Relaxed crystal structures

GaTaO4 (P-42c), relaxed in r2SCAN+rVV10:
{"group": "P-42c", "cell": {"a": 4.792, "c": 8.933}, "sites": [["Ta", "2e", 0, 0, 0], ["Ga", "2b", 0.5, 0, 0.25], ["O", "8n", 0.1753, 0.2613, 0.6201]]}

GaTaO4 (P2/c), relaxed in r2SCAN+rVV10:
{"group": "P2/c", "cell": {"a": 4.584, "b": 5.558, "c": 4.955, "beta": 89.37}, "sites": [["Ga", "2f", 0.5, 0.6621, 0.25], ["Ta", "2e", 0, 0.1804, 0.25], ["O", "4g", 0.2291, 0.1132, 0.9192], ["O", "4g", 0.2707, 0.3871, 0.4213]]}

GaTaO4 (I41md), relaxed in r2SCAN+rVV10:
{"group": "I4_1md", "cell": {"a": 6.542, "c": 6.043}, "sites": [["Ga", "4a", 0, 0, 0], ["Ta", "4a", 0, 0, 0.5102], ["O", "8b", 0, 0.2991, 0.9935], ["O", "8b", 0, 0.3044, 0.4987]]}

GaHfTaO6 (P312), relaxed in r2SCAN+rVV10:
{"group": "P312", "cell": {"a": 5.049, "c": 4.569}, "sites": [["Hf", "1a", 0, 0, 0], ["Ga", "1d", "1/3", "2/3", 0.5], ["Ta", "1f", "2/3", "1/3", 0.5], ["O", "6l", 0.341, 0.0004, 0.2638]]}

GaHfTaO6 (P312), relaxed in r2SCAN+rVV10:
{"group": "P312", "cell": {"a": 5.067, "c": 4.459}, "sites": [["Ta", "1a", 0, 0, 0], ["Ga", "1d", "1/3", "2/3", 0.5], ["Hf", "1f", "2/3", "1/3", 0.5], ["O", "6l", 0.3189, -0.0116, 0.2541]]}

LuGaWO6 (P312), relaxed in r2SCAN+rVV10:
{"group": "P312", "cell": {"a": 5.065, "c": 4.74}, "sites": [["Lu", "1a", 0, 0, 0], ["Ga", "1d", "1/3", "2/3", 0.5], ["W", "1f", "2/3", "1/3", 0.5], ["O", "6l", 0.3627, 0.0082, 0.2753]]}

PbGaTaO6 (P312), relaxed in r2SCAN+rVV10:
{"group": "P312", "cell": {"a": 5.138, "c": 4.596}, "sites": [["Pb", "1a", 0, 0, 0], ["Ga", "1d", "1/3", "2/3", 0.5], ["Ta", "1f", "2/3", "1/3", 0.5], ["O", "6l", 0.3522, -0.0005, 0.268]]}

GaTaO4 (Pnc2), relaxed in r2SCAN+rVV10:
{"group": "Pnc2", "cell": {"a": 4.922, "b": 4.629, "c": 5.556}, "sites": [["Ta", "2a", 0, 0, 0.175], ["Ga", "2b", 0.5, 0, 0.8184], ["O", "4c", 0.1719, 0.2755, 0.3764], ["O", "4c", 0.322, 0.7305, 0.5976]]}

GaTaO4 (Pc), relaxed in r2SCAN+rVV10:
{"group": "Pc", "cell": {"a": 4.848, "b": 4.813, "c": 5.241, "beta": 96.19}, "sites": [["Ta", "2a", 0.275, 0.779, 0.21], ["Ga", "2a", 0.75, 0.7205, 0.8011], ["O", "2a", 0.0534, 0.0335, 0.3819], ["O", "2a", 0.9268, 0.4386, 0.6246], ["O", "2a", 0.4158, 0.4534, 0.3982], ["O", "2a", 0.5334, 0.9544, 0.5474]]}

GaTaO4 (Pc), relaxed in r2SCAN:
{"group": "Pc", "cell": {"a": 4.862, "b": 4.82, "c": 5.261, "beta": 96.27}, "sites": [["Ta", "2a", 0.275, 0.7792, 0.21], ["Ga", "2a", 0.7505, 0.7198, 0.8015], ["O", "2a", 0.0547, 0.0344, 0.381], ["O", "2a", 0.9279, 0.4386, 0.6243], ["O", "2a", 0.4172, 0.4549, 0.3981], ["O", "2a", 0.5334, 0.9553, 0.5496]]}

GaTaO4 (C2/m), relaxed in r2SCAN+rVV10:
{"group": "C2/m", "cell": {"a": 12.455, "b": 3.796, "c": 6.587, "beta": 107.9}, "sites": [["Ta", "4i", 0.1046, 0, 0.7284], ["Ga", "4i", 0.1964, 0, 0.3131], ["O", "4i", 0.138, 0, 0.0157], ["O", "4i", 0.2588, 0, 0.6463], ["O", "4i", 0.055, 0, 0.3683], ["O", "4i", 0.3632, 0, 0.2995]]}

GaTaO4 (P21), relaxed in r2SCAN+rVV10:
{"group": "P2_1", "cell": {"a": 4.927, "b": 4.784, "c": 5.228, "beta": 96.35}, "sites": [["Ta", "2a", 0.2738, 0.04, 0.9618], ["Ga", "2a", 0.2521, 0.4859, 0.451], ["O", "2a", 0.0445, 0.2851, 0.1293], ["O", "2a", 0.0871, 0.2007, 0.6349], ["O", "2a", 0.4119, 0.7172, 0.1693], ["O", "2a", 0.466, 0.729, 0.6953]]}

GaTaO4 (P21212), relaxed in r2SCAN+rVV10:
{"group": "P2_12_12", "cell": {"a": 4.955, "b": 4.604, "c": 5.601}, "sites": [["Ta", "2a", 0, 0, 0.8996], ["Ga", "2b", 0, 0.5, 0.4351], ["O", "4c", 0.1692, 0.2655, 0.1329], ["O", "4c", 0.3249, 0.726, 0.3625]]}
